Relaxed surfaces of YZrNbB6 (P6mm)

Miller indices refer to the conventional cell with roughly a = 3.2 Å, c = 10.8 Å. A slab's termination, or an adsorbate's site, needn't be the most stable one. Unless it was free, the lattice is the bulk crystal's, which may come from another functional.

A (0001) slab (12 B, 2 Nb, 2 Y and 2 Zr atoms), relaxed in r2SCAN with the first 8 atoms held:
18
Lattice="3.1646 0 0 0 5.4813 0 0 0 26.0853" pbc="T T F"
Zr 0 0 11.421
Zr 1.582 2.741 11.421
B 1.582 0.914 13.174
B 0 1.827 13.174
B 0 3.654 13.174
B 1.582 4.568 13.174
Nb 0 0 14.813
Nb 1.582 2.741 14.813
Y 0 0 7.815
B 1.582 0.948 9.637
B 1.582 4.533 9.637
B 0 1.84 9.655
B 0 3.642 9.655
B 1.582 0.897 16.468
B 0 1.783 16.517
B 0 3.698 16.517
B 1.582 4.584 16.468
Y 1.582 2.741 18.308

A (0001) slab (6 B, 1 Nb, 1 Y and 1 Zr atoms), relaxed in r2SCAN with the first 3 atoms held:
9
Lattice="3.1646 0 0 -1.5823 2.7406 0 0 0 24.1292" pbc="T T F"
Zr 0 0 11.421
B 1.582 0.914 13.174
B 0 1.827 13.174
Y 0 0 7.729
B 1.582 0.914 9.629
B 0 1.827 9.629
Nb 0 0 14.807
B 1.582 0.914 16.417
B 0 1.827 16.417

A (10-13) slab (30 B, 5 Nb, 5 Y and 5 Zr atoms), relaxed in r2SCAN with the first 12 atoms held:
45
Lattice="3.1646 0 0 1.5823 13.5618 0 0 0 24.9595" pbc="T T F"
B 1.582 13.517 10.732
B 3.165 9.048 10.771
B 1.582 3.138 12.009
B 3.165 7.94 12.224
B 1.582 12.409 12.185
Nb 1.582 0.705 12.452
Y 3.165 5.247 12.468
Zr 1.582 9.907 12.575
B 3.165 2.584 12.736
B 3.165 11.855 12.911
B 1.582 7.386 12.95
B 3.165 1.476 14.189
B 1.583 6.418 7.834
Y 3.165 8.643 7.936
B 3.165 2.272 7.954
B 3.164 11.392 8.028
Zr 1.582 13.259 8.213
Nb 1.582 4.028 8.254
B 3.165 5.903 8.289
B 1.582 1.65 8.388
B 1.582 10.779 8.571
B 3.165 4.8 9.867
B 1.582 0.511 9.995
B 1.582 9.589 10.01
Nb 3.165 2.352 10.32
Y 1.582 6.942 10.312
Zr 3.165 11.566 10.424
B 1.582 4.236 10.565
B 1.582 6.296 14.44
B 3.165 10.745 14.356
Y 1.582 3.57 14.637
Nb 1.582 12.602 14.596
Zr 3.165 8.255 14.722
B 1.583 0.917 14.949
B 1.583 10.187 15.059
B 3.165 5.758 15.157
B 3.164 13.322 16.434
B 3.165 4.57 16.663
B 1.582 9.084 16.702
Nb 3.165 10.937 16.669
Zr 1.582 6.579 16.929
B 1.582 12.694 16.926
Y 3.164 1.866 17.01
B 1.582 4.018 17.113
B 3.165 8.521 17.171

A (11-26) slab (54 B, 9 Nb, 9 Y and 9 Zr atoms), relaxed in r2SCAN with the first 27 atoms held:
81
Lattice="5.4813 0 0 0 14.3686 0 0 0 25.0357" pbc="T T F"
B 1.827 2.439 11.213
B 3.654 2.439 11.213
Nb 2.741 0.143 11.3
Y 2.741 4.952 11.318
B 1.827 7.494 11.447
B 3.654 7.494 11.447
Zr 2.741 9.874 11.434
B 1.827 12.235 11.404
B 3.654 12.235 11.404
B 0.914 1.393 12.401
B 4.568 1.393 12.401
Y 0 3.907 12.506
Nb 0 13.466 12.488
B 0.914 6.449 12.635
B 4.568 6.449 12.635
Zr 0 8.828 12.622
B 0.914 11.19 12.592
B 4.568 11.19 12.592
B 1.827 0.348 13.589
B 3.654 0.348 13.589
Y 2.741 2.861 13.693
Nb 2.741 12.42 13.675
B 1.827 5.403 13.823
B 3.654 5.403 13.823
Zr 2.741 7.783 13.809
B 1.827 10.144 13.78
B 3.654 10.144 13.78
Y 0 8.314 7.634
B 0.807 5.497 7.829
B 4.674 5.497 7.829
Nb 0 3.275 7.942
Zr 0 13.051 7.913
B 0.859 1.087 8.008
B 4.622 1.087 8.008
B 0.843 10.748 8.059
B 4.639 10.748 8.059
B 1.847 4.462 8.748
B 3.635 4.462 8.748
Y 2.741 7.074 8.851
B 1.829 14.327 8.937
B 3.653 14.327 8.937
Nb 2.741 2.21 8.984
B 1.816 9.628 9.028
B 3.665 9.628 9.028
Zr 2.741 11.974 9.027
B 0.902 3.48 10.069
B 4.579 3.48 10.069
Nb 0 1.178 10.2
Y 0 6.062 10.173
B 0.912 8.554 10.22
B 4.57 8.554 10.22
B 0.915 13.295 10.212
B 4.566 13.295 10.212
Zr 0 10.942 10.313
Y 0 1.775 14.848
Nb 0 11.375 14.79
B 0.916 13.66 14.811
B 4.565 13.66 14.811
Zr 0 6.728 14.917
B 0.908 9.086 14.927
B 4.573 9.086 14.927
B 0.9 4.363 15.012
B 4.581 4.363 15.012
Nb 2.741 10.344 15.999
B 1.813 12.6 16.027
B 3.668 12.6 16.027
Y 2.741 0.752 16.172
Zr 2.741 5.698 16.205
B 1.848 3.338 16.282
B 3.633 3.338 16.282
B 1.839 8.091 16.259
B 3.642 8.091 16.259
Nb 0 9.296 17.038
B 0.864 11.467 16.965
B 4.618 11.467 16.965
B 0.798 2.287 17.188
B 4.683 2.287 17.188
B 0.831 7.025 17.207
B 4.65 7.025 17.207
Zr 0 4.602 17.312
Y 0 13.917 17.383

A (10-12) slab (60 B, 10 Nb, 10 Y and 10 Zr atoms), relaxed in r2SCAN with the first 36 atoms held:
90
Lattice="3.1646 0 0 0 24.1964 0 0 0 27.6766" pbc="T T F"
B 0 1.605 11.853
B 0 9.728 11.883
Zr 1.582 11.727 11.873
B 0 13.703 11.853
B 0 21.826 11.883
Zr 1.582 23.825 11.873
B 1.582 4.966 12.536
B 1.582 17.064 12.536
Y 0 7.123 12.608
Y 0 19.222 12.608
B 1.582 9.314 12.697
B 1.582 21.413 12.697
Nb 1.582 2.653 13.41
B 0 4.552 13.351
Nb 1.582 14.751 13.41
B 0 16.65 13.351
B 0 0.777 13.482
B 0 12.875 13.482
B 1.582 0.363 14.296
B 1.582 8.487 14.326
Zr 0 10.485 14.317
B 1.582 12.462 14.296
B 1.582 20.585 14.326
Zr 0 22.583 14.317
B 0 3.724 14.98
B 0 15.822 14.98
Y 1.582 5.882 15.051
B 0 8.073 15.14
Y 1.582 17.98 15.051
B 0 20.171 15.14
B 1.582 3.31 15.794
B 1.582 15.408 15.794
Nb 0 1.411 15.854
B 1.582 11.634 15.925
Nb 0 13.509 15.854
B 1.582 23.732 15.925
Y 0 21.691 7.608
B 1.582 7.043 7.863
B 1.582 19.56 7.852
B 0 6.852 8.309
B 0 19.122 8.401
B 0 3.232 8.722
Nb 1.582 4.971 8.687
B 0 15.495 8.7
Nb 1.582 17.267 8.682
B 1.582 14.955 9.235
B 1.582 2.747 9.287
Zr 0 0.855 9.439
Zr 0 13.009 9.413
B 1.582 23.017 9.432
B 1.582 11.156 9.568
Y 1.582 8.48 9.978
B 0 6.206 10.091
B 0 18.311 10.133
B 0 10.658 10.226
Y 1.582 20.498 10.205
B 0 22.639 10.203
B 1.582 5.784 10.902
B 1.582 17.88 10.92
B 1.582 1.989 11.038
Nb 0 3.864 11.03
B 1.582 14.12 11.027
Nb 0 15.991 11.015
Zr 1.582 9.236 16.73
B 0 11.202 16.715
Zr 1.582 21.349 16.738
B 0 23.338 16.712
B 0 7.262 16.806
B 0 19.359 16.832
B 1.582 2.512 17.478
Y 0 4.61 17.47
B 1.582 14.516 17.491
B 1.582 6.857 17.61
B 1.582 18.968 17.637
Y 0 16.624 17.663
B 0 13.989 18.103
Nb 1.582 0.186 18.164
B 0 2.073 18.217
Nb 1.582 12.22 18.168
B 0 10.403 18.539
B 0 22.623 18.483
B 1.582 9.92 19.097
B 1.582 22.188 19.081
Zr 0 7.978 19.202
Zr 0 20.309 19.228
B 1.582 5.935 19.288
B 1.582 18.213 19.402
B 0 5.448 19.83
B 0 18.009 19.811
Y 1.582 3.378 20.075
